Relaxed structures from a DFT study of interstitial O at the 1/2⟨110⟩ edge dislocation in Ir (Fm-3m)

They can include metastable forms and reference structures, such as a clean host or a free molecule. Learned potentials proposed many of the starting structures, and made any amorphous part.

The defect in the dipole's cell (Ir744O), relaxed in PBEsol with the first 504 atoms held:
745
Lattice="42.242 0 0 0.0701 26.5451 2.3458 0 0 9.383" pbc="T T T"
Ir 19.674 1.133 0.743
Ir 16.853 1.278 0.72
Ir 5.489 1.352 0.706
Ir 8.315 1.439 0.677
Ir 11.181 1.449 0.669
Ir 14.026 1.4 0.69
Ir 28.224 7.383 0.734
Ir 30.926 7.353 0.733
Ir 33.63 7.372 0.733
Ir 36.332 7.435 0.734
Ir 25.526 7.457 0.736
Ir 39.026 7.532 0.736
Ir 22.84 7.565 0.741
Ir 41.702 7.654 0.747
Ir 25.286 0.861 0.784
Ir 22.484 0.992 0.763
Ir 20.177 7.7 0.76
Ir 2.107 7.796 0.775
Ir 17.555 7.863 0.803
Ir 4.707 7.96 0.83
Ir 7.276 8.044 0.896
Ir 9.841 8.022 0.949
Ir 12.414 8.031 0.931
Ir 14.977 8.009 0.867
Ir 6.8 3.602 1.431
Ir 9.733 3.622 1.377
Ir 12.665 3.618 1.392
Ir 26.747 3.003 1.547
Ir 23.969 3.109 1.533
Ir 21.181 3.238 1.515
Ir 1.162 3.329 1.503
Ir 18.383 3.382 1.49
Ir 3.962 3.468 1.474
Ir 15.565 3.534 1.456
Ir 26.924 9.634 1.507
Ir 29.598 9.582 1.502
Ir 32.273 9.576 1.502
Ir 34.949 9.616 1.505
Ir 24.257 9.728 1.515
Ir 37.622 9.698 1.511
Ir 40.283 9.813 1.522
Ir 0.686 9.95 1.541
Ir 21.604 9.854 1.529
Ir 27.051 16.293 1.478
Ir 24.436 16.409 1.514
Ir 21.813 16.566 1.547
Ir 29.52 2.937 1.554
Ir 18.97 10.005 1.554
Ir 3.313 10.1 1.57
Ir 5.931 10.223 1.606
Ir 13.737 10.248 1.623
Ir 16.351 10.158 1.589
Ir 8.541 10.271 1.633
Ir 11.137 10.272 1.638
Ir 19.172 16.71 1.567
Ir 16.514 16.827 1.579
Ir 5.818 16.881 1.584
Ir 8.494 16.936 1.588
Ir 11.169 16.945 1.59
Ir 13.844 16.908 1.586
Ir 8.284 5.759 2.011
Ir 11.192 5.761 1.983
Ir 14.15 5.728 2.069
Ir 17.116 5.632 2.23
Ir 5.264 5.703 2.182
Ir 25.824 18.547 2.247
Ir 30.916 5.138 2.314
Ir 25.435 5.249 2.306
Ir 28.178 5.171 2.312
Ir 33.652 5.159 2.313
Ir 39.138 5.327 2.3
Ir 22.684 5.359 2.296
Ir 41.892 5.447 2.288
Ir 19.923 5.49 2.277
Ir 2.424 5.579 2.26
Ir 28.289 11.823 2.272
Ir 30.942 11.795 2.265
Ir 25.635 11.898 2.285
Ir 22.99 12.017 2.301
Ir 20.355 12.164 2.323
Ir 1.937 12.261 2.339
Ir 23.235 18.714 2.306
Ir 20.597 18.867 2.339
Ir 21.048 25.434 2.341
Ir 18.241 25.573 2.321
Ir 7.017 25.749 2.291
Ir 15.44 25.696 2.301
Ir 9.823 25.798 2.282
Ir 12.638 25.779 2.285
Ir 17.726 12.317 2.352
Ir 4.569 12.395 2.368
Ir 15.094 12.433 2.383
Ir 7.204 12.476 2.398
Ir 9.835 12.503 2.415
Ir 12.462 12.49 2.409
Ir 17.926 18.993 2.353
Ir 7.128 19.131 2.358
Ir 15.235 19.091 2.356
Ir 9.832 19.166 2.358
Ir 12.534 19.152 2.358
Ir 26.69 25.154 2.39
Ir 23.864 25.29 2.364
Ir 6.901 1.404 3.036
Ir 12.611 1.437 3.022
Ir 9.741 1.451 3.015
Ir 27.004 14.073 3.048
Ir 26.686 0.806 3.139
Ir 23.885 0.924 3.119
Ir 21.08 1.062 3.099
Ir 18.266 1.205 3.077
Ir 4.078 1.289 3.065
Ir 15.44 1.345 3.052
Ir 26.874 7.415 3.08
Ir 29.575 7.362 3.079
Ir 32.278 7.357 3.079
Ir 34.981 7.399 3.079
Ir 24.181 7.507 3.083
Ir 37.68 7.48 3.08
Ir 21.505 7.63 3.094
Ir 40.367 7.59 3.086
Ir 0.788 7.722 3.104
Ir 18.86 7.777 3.123
Ir 3.413 7.877 3.145
Ir 24.372 14.179 3.08
Ir 21.742 14.33 3.109
Ir 19.109 14.479 3.132
Ir 3.196 14.561 3.144
Ir 16.465 14.604 3.149
Ir 19.435 21.139 3.143
Ir 5.723 21.307 3.128
Ir 13.938 21.339 3.125
Ir 16.682 21.254 3.132
Ir 8.463 21.368 3.123
Ir 11.2 21.38 3.123
Ir 16.264 7.949 3.179
Ir 5.994 8.019 3.209
Ir 13.695 8.034 3.247
Ir 5.849 14.661 3.157
Ir 8.505 14.715 3.168
Ir 11.159 14.723 3.171
Ir 13.813 14.687 3.163
Ir 25.017 20.865 3.222
Ir 22.2 21.005 3.166
Ir 8.557 8.041 3.273
Ir 11.129 8.018 3.297
Ir 8.262 3.624 3.741
Ir 11.193 3.619 3.722
Ir 19.783 3.308 3.849
Ir 2.56 3.398 3.836
Ir 5.374 3.54 3.803
Ir 16.979 3.456 3.82
Ir 14.134 3.597 3.773
Ir 28.261 9.602 3.85
Ir 30.936 9.573 3.847
Ir 33.611 9.59 3.849
Ir 25.744 16.341 3.842
Ir 28.134 2.964 3.897
Ir 25.36 3.052 3.886
Ir 22.576 3.172 3.871
Ir 25.59 9.676 3.856
Ir 36.286 9.652 3.853
Ir 22.928 9.787 3.867
Ir 38.954 9.752 3.861
Ir 20.285 9.927 3.886
Ir 41.608 9.879 3.876
Ir 2.001 10.024 3.9
Ir 17.659 10.085 3.916
Ir 4.623 10.17 3.934
Ir 23.126 16.487 3.878
Ir 20.495 16.641 3.904
Ir 17.845 16.773 3.92
Ir 7.156 16.914 3.933
Ir 9.832 16.946 3.935
Ir 12.507 16.933 3.934
Ir 15.18 16.873 3.929
Ir 20.944 23.258 3.926
Ir 18.154 23.39 3.906
Ir 7.058 23.548 3.886
Ir 15.374 23.501 3.892
Ir 9.83 23.593 3.882
Ir 12.601 23.575 3.884
Ir 15.043 10.213 3.953
Ir 7.238 10.257 3.968
Ir 9.84 10.274 3.984
Ir 12.435 10.265 3.979
Ir 23.743 23.113 3.952
Ir 9.744 5.763 4.33
Ir 6.777 5.737 4.43
Ir 12.648 5.752 4.35
Ir 15.676 5.691 4.517
Ir 24.061 5.301 4.647
Ir 21.305 5.423 4.634
Ir 40.514 5.385 4.641
Ir 1.031 5.513 4.623
Ir 3.833 5.646 4.58
Ir 18.526 5.561 4.604
Ir 29.616 11.803 4.613
Ir 26.962 11.855 4.624
Ir 24.311 11.953 4.638
Ir 24.535 18.626 4.624
Ir 5.619 25.703 4.646
Ir 14.04 25.745 4.637
Ir 8.418 25.781 4.63
Ir 11.232 25.798 4.628
Ir 29.547 5.148 4.66
Ir 32.284 5.142 4.66
Ir 26.807 5.205 4.655
Ir 21.671 12.089 4.657
Ir 0.62 12.187 4.672
Ir 19.04 12.241 4.683
Ir 3.253 12.332 4.699
Ir 5.886 12.443 4.729
Ir 16.41 12.382 4.713
Ir 13.778 12.468 4.744
Ir 21.922 18.794 4.672
Ir 19.265 18.933 4.693
Ir 16.582 19.046 4.701
Ir 5.777 19.098 4.703
Ir 13.885 19.127 4.703
Ir 8.48 19.154 4.704
Ir 11.183 19.165 4.704
Ir 25.277 25.217 4.721
Ir 22.454 25.363 4.698
Ir 19.644 25.504 4.677
Ir 16.84 25.638 4.656
Ir 8.52 12.495 4.755
Ir 11.148 12.501 4.761
Ir 19.675 1.132 5.434
Ir 16.853 1.279 5.411
Ir 5.489 1.353 5.398
Ir 8.315 1.439 5.369
Ir 11.181 1.449 5.36
Ir 14.027 1.4 5.381
Ir 28.224 7.383 5.425
Ir 30.926 7.353 5.424
Ir 33.63 7.372 5.425
Ir 36.332 7.435 5.425
Ir 25.526 7.457 5.427
Ir 39.026 7.532 5.428
Ir 22.84 7.565 5.433
Ir 41.702 7.653 5.439
Ir 28.32 14.043 5.38
Ir 25.687 14.118 5.41
Ir 23.057 14.252 5.441
Ir 25.286 0.861 5.475
Ir 22.484 0.992 5.455
Ir 20.177 7.7 5.451
Ir 2.107 7.796 5.467
Ir 17.555 7.863 5.494
Ir 4.706 7.96 5.521
Ir 20.427 14.406 5.467
Ir 17.789 14.546 5.487
Ir 4.521 14.617 5.497
Ir 7.177 14.694 5.509
Ir 9.832 14.725 5.517
Ir 12.485 14.711 5.514
Ir 15.139 14.652 5.502
Ir 23.603 20.935 5.532
Ir 20.814 21.075 5.497
Ir 18.057 21.2 5.483
Ir 7.094 21.343 5.471
Ir 15.309 21.3 5.474
Ir 9.832 21.38 5.468
Ir 12.568 21.366 5.469
Ir 7.276 8.044 5.588
Ir 9.841 8.022 5.641
Ir 12.414 8.031 5.622
Ir 14.977 8.009 5.559
Ir 15.564 3.534 6.148
Ir 6.8 3.602 6.122
Ir 9.733 3.622 6.068
Ir 12.665 3.618 6.084
Ir 29.52 2.937 6.245
Ir 26.747 3.003 6.238
Ir 23.969 3.109 6.225
Ir 21.181 3.238 6.207
Ir 1.162 3.329 6.194
Ir 18.384 3.381 6.181
Ir 3.962 3.468 6.166
Ir 26.924 9.634 6.198
Ir 29.598 9.582 6.194
Ir 32.273 9.576 6.193
Ir 34.949 9.616 6.197
Ir 24.257 9.728 6.206
Ir 37.622 9.698 6.203
Ir 40.283 9.813 6.213
Ir 0.686 9.95 6.232
Ir 21.604 9.854 6.221
Ir 18.97 10.005 6.245
Ir 27.051 16.293 6.17
Ir 24.436 16.409 6.206
Ir 21.813 16.566 6.238
Ir 16.763 23.449 6.244
Ir 5.673 23.508 6.236
Ir 13.988 23.544 6.232
Ir 8.444 23.577 6.229
Ir 11.215 23.592 6.228
Ir 3.313 10.1 6.262
Ir 5.931 10.223 6.298
Ir 13.737 10.248 6.314
Ir 16.351 10.158 6.28
Ir 8.541 10.271 6.324
Ir 11.137 10.272 6.33
Ir 19.172 16.71 6.259
Ir 16.514 16.827 6.271
Ir 5.818 16.881 6.276
Ir 8.494 16.936 6.28
Ir 11.169 16.945 6.281
Ir 13.844 16.908 6.277
Ir 25.15 23.037 6.315
Ir 22.343 23.187 6.283
Ir 19.548 23.326 6.261
Ir 8.284 5.759 6.702
Ir 11.192 5.761 6.675
Ir 14.15 5.728 6.76
Ir 17.116 5.632 6.922
Ir 5.264 5.703 6.873
Ir 25.824 18.547 6.938
Ir 30.916 5.138 7.006
Ir 25.435 5.249 6.998
Ir 28.178 5.17 7.004
Ir 33.652 5.159 7.005
Ir 39.138 5.327 6.992
Ir 22.684 5.359 6.987
Ir 41.892 5.447 6.98
Ir 19.923 5.49 6.968
Ir 2.424 5.579 6.952
Ir 28.289 11.823 6.963
Ir 30.942 11.795 6.957
Ir 25.635 11.898 6.976
Ir 22.99 12.017 6.993
Ir 20.355 12.164 7.015
Ir 1.936 12.261 7.031
Ir 17.726 12.317 7.043
Ir 23.235 18.714 6.997
Ir 20.597 18.867 7.031
Ir 17.926 18.993 7.044
Ir 7.128 19.131 7.049
Ir 15.235 19.091 7.048
Ir 9.832 19.166 7.05
Ir 12.534 19.152 7.049
Ir 21.048 25.434 7.033
Ir 18.241 25.573 7.013
Ir 7.017 25.749 6.983
Ir 15.441 25.696 6.992
Ir 9.823 25.798 6.973
Ir 12.638 25.779 6.977
Ir 4.569 12.395 7.059
Ir 15.094 12.433 7.075
Ir 7.204 12.476 7.089
Ir 9.835 12.503 7.106
Ir 12.462 12.49 7.101
Ir 26.691 25.154 7.082
Ir 23.864 25.29 7.055
Ir 15.44 1.345 7.743
Ir 6.901 1.405 7.728
Ir 12.611 1.437 7.714
Ir 9.741 1.451 7.706
Ir 27.004 14.073 7.74
Ir 26.686 0.806 7.831
Ir 23.885 0.924 7.811
Ir 21.08 1.062 7.791
Ir 18.266 1.205 7.769
Ir 4.078 1.289 7.756
Ir 26.874 7.415 7.772
Ir 29.575 7.362 7.77
Ir 32.278 7.357 7.77
Ir 34.981 7.399 7.771
Ir 24.181 7.507 7.775
Ir 37.68 7.48 7.772
Ir 21.505 7.63 7.786
Ir 40.367 7.59 7.777
Ir 0.788 7.722 7.796
Ir 18.86 7.777 7.815
Ir 3.413 7.877 7.837
Ir 24.372 14.179 7.771
Ir 21.742 14.33 7.801
Ir 19.109 14.479 7.824
Ir 3.196 14.561 7.835
Ir 16.465 14.604 7.841
Ir 5.849 14.661 7.849
Ir 19.435 21.139 7.835
Ir 5.723 21.307 7.819
Ir 13.938 21.339 7.817
Ir 16.682 21.254 7.824
Ir 8.463 21.368 7.815
Ir 11.2 21.38 7.814
Ir 16.264 7.949 7.87
Ir 5.994 8.019 7.9
Ir 13.695 8.034 7.938
Ir 8.505 14.715 7.86
Ir 11.159 14.723 7.863
Ir 13.813 14.687 7.855
Ir 25.017 20.865 7.913
Ir 22.2 21.005 7.857
Ir 8.558 8.041 7.964
Ir 11.129 8.018 7.988
Ir 8.262 3.625 8.433
Ir 11.194 3.619 8.413
Ir 19.783 3.308 8.541
Ir 2.56 3.398 8.527
Ir 5.374 3.54 8.494
Ir 16.979 3.456 8.511
Ir 14.134 3.597 8.465
Ir 28.261 9.602 8.542
Ir 30.935 9.573 8.539
Ir 33.611 9.59 8.54
Ir 25.59 9.676 8.547
Ir 36.286 9.652 8.545
Ir 25.744 16.341 8.533
Ir 28.134 2.964 8.589
Ir 25.359 3.052 8.578
Ir 22.576 3.172 8.562
Ir 22.928 9.787 8.558
Ir 38.954 9.752 8.553
Ir 20.285 9.927 8.577
Ir 41.608 9.879 8.567
Ir 2.001 10.024 8.591
Ir 17.659 10.085 8.608
Ir 4.623 10.17 8.625
Ir 15.043 10.213 8.644
Ir 23.126 16.487 8.569
Ir 20.495 16.641 8.596
Ir 17.845 16.773 8.612
Ir 7.156 16.914 8.624
Ir 9.832 16.946 8.627
Ir 12.507 16.933 8.625
Ir 15.18 16.873 8.62
Ir 23.743 23.113 8.644
Ir 20.944 23.258 8.617
Ir 18.154 23.39 8.598
Ir 7.058 23.548 8.577
Ir 15.374 23.501 8.583
Ir 9.83 23.593 8.574
Ir 12.601 23.575 8.575
Ir 7.238 10.257 8.659
Ir 9.84 10.274 8.675
Ir 12.435 10.265 8.671
Ir 9.744 5.764 9.022
Ir 12.648 5.752 9.041
Ir 6.776 5.737 9.122
Ir 15.676 5.691 9.209
Ir 26.807 5.205 9.347
Ir 24.061 5.301 9.339
Ir 21.305 5.423 9.326
Ir 40.515 5.385 9.332
Ir 1.031 5.513 9.315
Ir 3.833 5.646 9.271
Ir 18.526 5.561 9.295
Ir 29.616 11.803 9.304
Ir 26.962 11.855 9.315
Ir 24.311 11.953 9.33
Ir 21.671 12.089 9.349
Ir 24.535 18.626 9.316
Ir 16.84 25.638 9.348
Ir 5.619 25.703 9.337
Ir 14.04 25.745 9.329
Ir 8.418 25.781 9.322
Ir 11.232 25.798 9.319
Ir 29.547 5.148 9.351
Ir 32.284 5.142 9.352
Ir 0.62 12.187 9.363
Ir 19.04 12.241 9.374
Ir 3.253 12.332 9.39
Ir 5.886 12.443 9.421
Ir 16.41 12.382 9.404
Ir 8.52 12.495 9.446
Ir 13.777 12.468 9.436
Ir 21.922 18.794 9.363
Ir 19.265 18.933 9.385
Ir 16.582 19.046 9.392
Ir 5.777 19.098 9.395
Ir 13.885 19.127 9.395
Ir 8.48 19.154 9.395
Ir 11.183 19.165 9.395
Ir 25.277 25.217 9.413
Ir 22.454 25.363 9.389
Ir 19.644 25.504 9.369
Ir 11.148 12.501 9.452
Ir 28.32 14.043 10.071
Ir 25.687 14.118 10.101
Ir 23.057 14.252 10.132
Ir 20.427 14.406 10.159
Ir 17.789 14.546 10.179
Ir 4.521 14.617 10.188
Ir 7.177 14.694 10.201
Ir 9.832 14.725 10.209
Ir 12.485 14.711 10.206
Ir 15.139 14.652 10.194
Ir 23.603 20.935 10.224
Ir 20.814 21.075 10.189
Ir 18.057 21.2 10.175
Ir 7.094 21.343 10.162
Ir 15.309 21.3 10.166
Ir 9.832 21.38 10.16
Ir 12.568 21.366 10.161
Ir 16.763 23.449 10.936
Ir 5.673 23.508 10.928
Ir 13.988 23.544 10.924
Ir 8.444 23.577 10.92
Ir 11.215 23.592 10.92
Ir 25.15 23.037 11.006
Ir 22.343 23.187 10.975
Ir 19.548 23.326 10.952
Ir 42.094 1.082 0.747
Ir 2.666 1.221 0.729
Ir 30.872 0.741 0.82
Ir 28.069 0.775 0.808
Ir 33.683 0.76 0.819
Ir 36.494 0.814 0.788
Ir 39.29 0.943 0.765
Ir 37.831 3.068 1.538
Ir 40.612 3.196 1.523
Ir 29.665 16.249 1.455
Ir 32.268 16.253 1.452
Ir 34.87 16.269 1.462
Ir 37.492 16.354 1.498
Ir 40.119 16.491 1.528
Ir 32.282 2.943 1.56
Ir 35.058 2.975 1.554
Ir 0.509 16.654 1.555
Ir 3.158 16.784 1.572
Ir 30.968 18.492 2.139
Ir 28.395 18.475 2.187
Ir 33.554 18.513 2.154
Ir 36.131 18.481 2.226
Ir 36.393 5.224 2.308
Ir 33.597 11.812 2.268
Ir 36.253 11.87 2.279
Ir 38.906 11.973 2.293
Ir 41.548 12.105 2.311
Ir 38.719 18.637 2.276
Ir 41.341 18.81 2.325
Ir 1.76 18.943 2.342
Ir 40.853 25.381 2.341
Ir 1.416 25.523 2.324
Ir 4.22 25.65 2.307
Ir 4.436 19.056 2.353
Ir 29.485 25.101 2.433
Ir 32.327 25.11 2.442
Ir 35.132 25.127 2.433
Ir 38.06 25.238 2.364
Ir 29.639 14.025 3.026
Ir 32.269 14.027 3.024
Ir 34.898 14.055 3.036
Ir 37.885 0.871 3.125
Ir 40.685 1.004 3.097
Ir 1.258 1.151 3.083
Ir 37.537 14.133 3.066
Ir 40.172 14.268 3.094
Ir 0.563 14.421 3.119
Ir 39.781 20.931 3.116
Ir 0.272 21.089 3.117
Ir 2.986 21.212 3.126
Ir 32.275 0.745 3.171
Ir 29.468 0.753 3.162
Ir 35.098 0.767 3.151
Ir 27.972 20.781 3.388
Ir 30.846 20.757 3.472
Ir 33.653 20.779 3.512
Ir 36.419 20.69 3.652
Ir 28.361 16.261 3.81
Ir 30.969 16.251 3.796
Ir 33.573 16.272 3.803
Ir 36.181 16.292 3.831
Ir 30.9 2.936 3.906
Ir 33.676 2.949 3.902
Ir 36.444 3.024 3.888
Ir 39.218 3.128 3.875
Ir 42.002 3.257 3.857
Ir 38.807 16.414 3.859
Ir 41.432 16.581 3.89
Ir 1.829 16.724 3.911
Ir 4.488 16.837 3.925
Ir 38.098 22.996 3.937
Ir 40.953 23.203 3.917
Ir 1.507 23.345 3.904
Ir 4.285 23.46 3.892
Ir 26.555 22.968 3.993
Ir 29.428 22.919 4.064
Ir 32.292 22.94 4.088
Ir 35.162 22.957 4.07
Ir 29.682 18.479 4.503
Ir 32.262 18.501 4.487
Ir 34.862 18.537 4.536
Ir 32.27 11.799 4.61
Ir 34.926 11.836 4.618
Ir 37.58 11.915 4.632
Ir 40.228 12.036 4.647
Ir 27.114 18.496 4.561
Ir 37.448 18.515 4.611
Ir 40.021 18.736 4.642
Ir 35.022 5.186 4.658
Ir 37.764 5.269 4.651
Ir 0.425 18.882 4.68
Ir 3.095 19.004 4.695
Ir 36.611 25.151 4.719
Ir 39.426 25.292 4.695
Ir 42.26 25.454 4.676
Ir 2.82 25.589 4.661
Ir 28.08 25.12 4.759
Ir 30.901 25.102 4.787
Ir 33.738 25.118 4.797
Ir 42.095 1.081 5.437
Ir 2.665 1.221 5.42
Ir 30.954 14.021 5.368
Ir 33.581 14.033 5.372
Ir 36.218 14.088 5.397
Ir 38.856 14.194 5.428
Ir 38.425 20.851 5.446
Ir 30.87 0.743 5.516
Ir 33.698 0.739 5.501
Ir 28.071 0.774 5.498
Ir 36.492 0.82 5.478
Ir 39.291 0.938 5.455
Ir 41.488 14.346 5.453
Ir 1.88 14.493 5.476
Ir 41.141 21.02 5.462
Ir 1.622 21.155 5.472
Ir 4.361 21.264 5.47
Ir 26.474 20.813 5.643
Ir 29.441 20.76 5.786
Ir 32.278 20.758 5.837
Ir 35.068 20.797 5.904
Ir 29.665 16.249 6.146
Ir 32.268 16.256 6.142
Ir 32.292 2.933 6.248
Ir 35.06 2.977 6.243
Ir 37.829 3.067 6.229
Ir 40.61 3.192 6.212
Ir 34.869 16.269 6.156
Ir 37.492 16.348 6.193
Ir 40.115 16.505 6.22
Ir 0.506 16.656 6.248
Ir 2.901 23.405 6.242
Ir 3.157 16.784 6.264
Ir 36.726 22.937 6.317
Ir 39.561 23.13 6.273
Ir 0.118 23.279 6.253
Ir 27.989 22.922 6.373
Ir 30.875 22.926 6.423
Ir 33.691 22.94 6.459
Ir 30.969 18.498 6.83
Ir 33.56 18.508 6.844
Ir 28.395 18.476 6.876
Ir 36.127 18.501 6.919
Ir 36.393 5.222 7
Ir 33.597 11.812 6.958
Ir 36.254 11.868 6.971
Ir 38.906 11.971 6.984
Ir 41.547 12.108 7.004
Ir 38.702 18.661 6.978
Ir 41.339 18.809 7.01
Ir 1.756 18.946 7.033
Ir 4.436 19.055 7.044
Ir 40.856 25.38 7.027
Ir 1.419 25.523 7.015
Ir 4.22 25.65 6.999
Ir 29.491 25.1 7.122
Ir 32.321 25.109 7.145
Ir 35.204 25.094 7.094
Ir 38.024 25.22 7.052
Ir 29.639 14.025 7.717
Ir 32.268 14.023 7.713
Ir 34.898 14.05 7.728
Ir 35.093 0.771 7.839
Ir 37.892 0.875 7.81
Ir 40.694 1.01 7.791
Ir 1.259 1.153 7.775
Ir 37.536 14.132 7.758
Ir 40.171 14.274 7.785
Ir 0.563 14.415 7.809
Ir 37.054 20.767 7.812
Ir 39.788 20.951 7.787
Ir 0.268 21.09 7.81
Ir 2.998 21.212 7.817
Ir 32.294 0.728 7.851
Ir 29.466 0.753 7.855
Ir 27.989 20.782 8.081
Ir 30.842 20.754 8.173
Ir 33.624 20.763 8.203
Ir 42.003 3.259 8.549
Ir 30.966 16.247 8.487
Ir 28.361 16.261 8.501
Ir 33.566 16.253 8.492
Ir 36.18 16.301 8.516
Ir 38.806 16.415 8.548
Ir 30.905 2.93 8.592
Ir 33.674 2.95 8.595
Ir 36.442 3.016 8.583
Ir 39.219 3.127 8.567
Ir 41.435 16.578 8.579
Ir 1.83 16.722 8.602
Ir 4.488 16.836 8.616
Ir 40.968 23.208 8.607
Ir 1.517 23.344 8.591
Ir 4.287 23.462 8.585
Ir 35.312 22.829 8.696
Ir 26.559 22.967 8.682
Ir 38.133 23.047 8.658
Ir 29.436 22.923 8.754
Ir 32.267 22.937 8.783
Ir 29.681 18.478 9.197
Ir 32.263 18.505 9.171
Ir 34.848 18.481 9.205
Ir 35.023 5.184 9.348
Ir 37.764 5.268 9.342
Ir 32.27 11.797 9.302
Ir 34.925 11.836 9.31
Ir 37.581 11.915 9.324
Ir 40.229 12.036 9.338
Ir 27.114 18.495 9.251
Ir 37.415 18.556 9.294
Ir 40.03 18.722 9.337
Ir 0.428 18.878 9.372
Ir 3.094 19.004 9.385
Ir 36.608 25.167 9.4
Ir 39.457 25.302 9.385
Ir 42.263 25.455 9.367
Ir 2.822 25.59 9.353
Ir 28.081 25.12 9.45
Ir 30.895 25.104 9.485
Ir 33.783 25.073 9.456
Ir 30.953 14.019 10.06
Ir 33.582 14.033 10.065
Ir 36.217 14.087 10.087
Ir 38.853 14.195 10.117
Ir 41.487 14.35 10.145
Ir 38.559 20.775 10.09
Ir 1.88 14.491 10.167
Ir 41.175 21.017 10.156
Ir 1.64 21.154 10.157
Ir 4.369 21.265 10.164
Ir 26.463 20.813 10.327
Ir 34.945 20.712 10.508
Ir 29.401 20.76 10.479
Ir 32.258 20.754 10.543
Ir 0.123 23.277 10.943
Ir 2.898 23.406 10.934
Ir 39.561 23.117 10.968
Ir 36.663 23.154 11.035
O 36.852 21.187 11.065
Ir 27.98 22.926 11.063
Ir 30.858 22.921 11.121
Ir 33.708 22.944 11.113
